Relaxed structures: Na(110) on N-ended TaN(10−12) (tungsten carbide structure)

The metal film is strained to fit the substrate, and the learned potential PET-MAD placed it. DFT then relaxed the substrate's upper half and the film's two nearest planes, with the rest of the film rigid.

The strained film alone (32 Na atoms), relaxed in r2SCAN+rVV10:
32
Lattice="2.6294 -5.2366 0 15.6434 7.8549 0 0 0 29.5601" pbc="T T F"
Na 3.875 0.88 15.033
Na 11.146 1.22 15.135
Na 7.252 -0.704 15.222
Na 7.928 2.893 15.231
Na 11.86 4.872 15.241
Na 3.314 -2.681 15.331
Na 15.112 3.24 15.269
Na 15.761 6.848 15.283
Na 5.978 1.765 18.009
Na 5.402 -1.818 18.133
Na 2.138 -0.157 18.097
Na 9.282 0.144 18.092
Na 13.164 2.099 18.071
Na 9.923 3.741 18.106
Na 13.837 5.72 18.121
Na 17.104 4.081 18.157
Na 3.521 -2.986 21.091
Na 7.432 -1.022 21.091
Na 4.162 0.614 21.091
Na 11.343 0.941 21.091
Na 8.073 2.578 21.091
Na 15.254 2.905 21.091
Na 11.983 4.541 21.091
Na 15.894 6.505 21.091
Na 5.476 -2.004 24.067
Na 2.206 -0.368 24.067
Na 9.387 -0.041 24.067
Na 6.117 1.596 24.067
Na 13.298 1.923 24.067
Na 10.028 3.56 24.067
Na 17.209 3.887 24.067
Na 13.939 5.523 24.067

The substrate's slab alone (42 N and 42 Ta atoms), relaxed in r2SCAN+rVV10:
84
Lattice="2.6294 -5.2366 0 15.6434 7.8549 0 0 0 29.5601" pbc="T T F"
Ta 1.422 -2.566 5.5
Ta 0.107 0.052 5.5
Ta 6.636 0.052 5.5
Ta 5.322 2.67 5.5
Ta 11.851 2.67 5.5
Ta 10.536 5.289 5.5
N 3.384 -3.218 6.297
N 2.07 -0.6 6.297
N 8.599 -0.6 6.297
N 7.284 2.019 6.297
N 13.813 2.019 6.297
N 12.499 4.637 6.297
Ta 5.353 -2.23 6.587
Ta 4.038 0.388 6.587
Ta 10.567 0.389 6.587
Ta 9.253 3.007 6.587
Ta 15.782 3.007 6.587
Ta 14.467 5.625 6.587
N 5.998 -0.267 7.479
N 4.684 2.351 7.479
N 11.213 2.351 7.479
N 9.898 4.969 7.479
N 16.427 4.969 7.479
N 15.113 7.588 7.479
Ta 2.728 -1.909 7.897
Ta 1.413 0.71 7.897
Ta 7.942 0.71 7.897
Ta 6.628 3.328 7.897
Ta 13.157 3.328 7.897
Ta 11.842 5.946 7.897
N 4.677 -2.569 8.696
N 3.362 0.049 8.696
N 9.891 0.049 8.696
N 8.577 2.667 8.696
N 15.106 2.667 8.696
N 13.791 5.286 8.696
Ta 6.618 -1.595 9.161
Ta 5.303 1.024 9.161
Ta 11.832 1.024 9.161
Ta 10.518 3.642 9.161
Ta 17.047 3.642 9.161
Ta 15.732 6.26 9.161
N 2.028 -2.26 10.014
N 0.713 0.358 10.014
N 7.243 0.358 10.014
N 5.928 2.977 10.014
N 12.457 2.976 10.014
N 11.142 5.595 10.014
Ta 3.973 -1.284 10.378
Ta 2.658 1.335 10.378
Ta 9.187 1.335 10.378
Ta 7.873 3.953 10.378
Ta 14.402 3.953 10.378
Ta 13.087 6.571 10.378
N 5.912 -1.949 11.142
N 4.598 0.67 11.142
N 11.127 0.67 11.142
N 9.812 3.288 11.142
N 16.341 3.288 11.142
N 15.027 5.906 11.142
Ta 2.697 -3.563 11.764
Ta 1.383 -0.945 11.764
Ta 7.912 -0.945 11.764
Ta 6.597 1.673 11.764
Ta 13.126 1.673 11.764
Ta 11.812 4.292 11.764
N 3.304 -1.619 12.372
N 1.99 0.999 12.372
N 8.519 0.999 12.372
N 7.204 3.618 12.372
N 13.733 3.618 12.372
N 12.419 6.236 12.372
Ta 5.173 -0.681 12.886
Ta 3.858 1.937 12.886
Ta 10.387 1.937 12.886
Ta 9.073 4.556 12.886
Ta 15.602 4.556 12.886
Ta 14.287 7.174 12.886
N 6.696 -1.555 13.65
N 5.381 1.063 13.65
N 11.91 1.063 13.65
N 10.595 3.681 13.65
N 17.125 3.681 13.65
N 15.81 6.3 13.65

The strained film alone (32 Na atoms), relaxed in r2SCAN+rVV10:
32
Lattice="2.6294 -5.2366 0 15.6434 7.8549 0 0 0 29.5601" pbc="T T F"
Na 2.712 -3.42 16.066
Na 6.623 -1.457 16.066
Na 3.353 0.18 16.066
Na 10.534 0.507 16.066
Na 7.264 2.144 16.066
Na 14.445 2.471 16.066
Na 11.175 4.107 16.066
Na 15.086 6.071 16.066
Na 4.664 -2.443 18.939
Na 1.394 -0.806 18.939
Na 8.575 -0.479 18.939
Na 5.305 1.157 18.939
Na 12.486 1.485 18.939
Na 9.215 3.121 18.939
Na 16.396 3.449 18.939
Na 13.126 5.085 18.939
Na 2.711 -3.423 21.9
Na 6.622 -1.459 21.9
Na 3.352 0.177 21.9
Na 10.533 0.504 21.9
Na 7.263 2.141 21.9
Na 14.444 2.468 21.9
Na 11.173 4.105 21.9
Na 15.084 6.068 21.9
Na 4.666 -2.441 24.876
Na 1.396 -0.805 24.876
Na 8.577 -0.477 24.876
Na 5.307 1.159 24.876
Na 12.488 1.486 24.876
Na 9.218 3.123 24.876
Na 16.399 3.45 24.876
Na 13.129 5.086 24.876
